Relaxed crystal structures

PbBi6O4(PO4)4 (P-1), relaxed in r2SCAN+rVV10:
{"group": "P-1", "cell": {"a": 6.956, "b": 7.577, "c": 9.149, "alpha": 107.27, "beta": 93.28, "gamma": 112}, "sites": [["Pb", "1a", 0, 0, 0], ["Bi", "2i", 0.1917, 0.6949, 0.6705], ["Bi", "2i", 0.33, 0.1249, 0.5058], ["Bi", "2i", 0.4369, 0.788, 0.0852], ["P", "2i", 0.0478, 0.27, 0.7561], ["P", "2i", 0.3476, 0.4044, 0.2605], ["O", "2i", 0.0414, 0.7854, 0.4186], ["O", "2i", 0.1298, 0.8333, 0.1647], ["O", "2i", 0.1331, 0.264, 0.283], ["O", "2i", 0.1441, 0.5021, 0.8357], ["O", "2i", 0.2151, 0.1813, 0.7598], ["O", "2i", 0.3244, 0.9056, 0.9006], ["O", "2i", 0.3553, 0.3389, 0.0858], ["O", "2i", 0.3715, 0.6258, 0.3208], ["O", "2i", 0.4427, 0.9694, 0.6342], ["O", "2i", 0.4756, 0.6156, 0.6447]]}

BiPO4 (P3221), relaxed in r2SCAN+rVV10:
{"group": "P3_221", "cell": {"a": 6.96, "c": 6.45}, "sites": [["Bi", "3a", 0.4802, 0, "2/3"], ["P", "3b", 0.4375, 0, "1/6"], ["O", "6c", 0.3916, 0.1582, 0.0368], ["O", "6c", 0.4998, 0.8757, 0.0065]]}

BiPO4 (I41/a), relaxed in r2SCAN+rVV10:
{"group": "I4_1/a", "origin": 2, "cell": {"a": 4.896, "c": 11.653}, "sites": [["Bi", "4b", 0, 0.25, 0.625], ["P", "4a", 0, 0.25, 0.125], ["O", "16f", 0.1177, 0.0129, 0.1976]]}

BiPO4 (C2/c), relaxed in r2SCAN+rVV10:
{"group": "I2/a", "cell": {"a": 5, "b": 11.687, "c": 4.788, "beta": 91.8}, "sites": [["Bi", "4e", 0.25, 0.623, 0], ["P", "4e", 0.25, 0.1223, 0], ["O", "8f", 0.0177, 0.193, 0.1139], ["O", "8f", 0.3705, 0.0481, 0.2426]]}

PrPO4 (I41/a), no spin, relaxed in r2SCAN+rVV10:
{"group": "I4_1/a", "origin": 2, "cell": {"a": 4.948, "c": 11.697}, "sites": [["Pr", "4a", 0, 0.25, 0.125], ["P", "4b", 0, 0.25, 0.625], ["O", "16f", 0.1069, 0.0118, 0.6974]]}
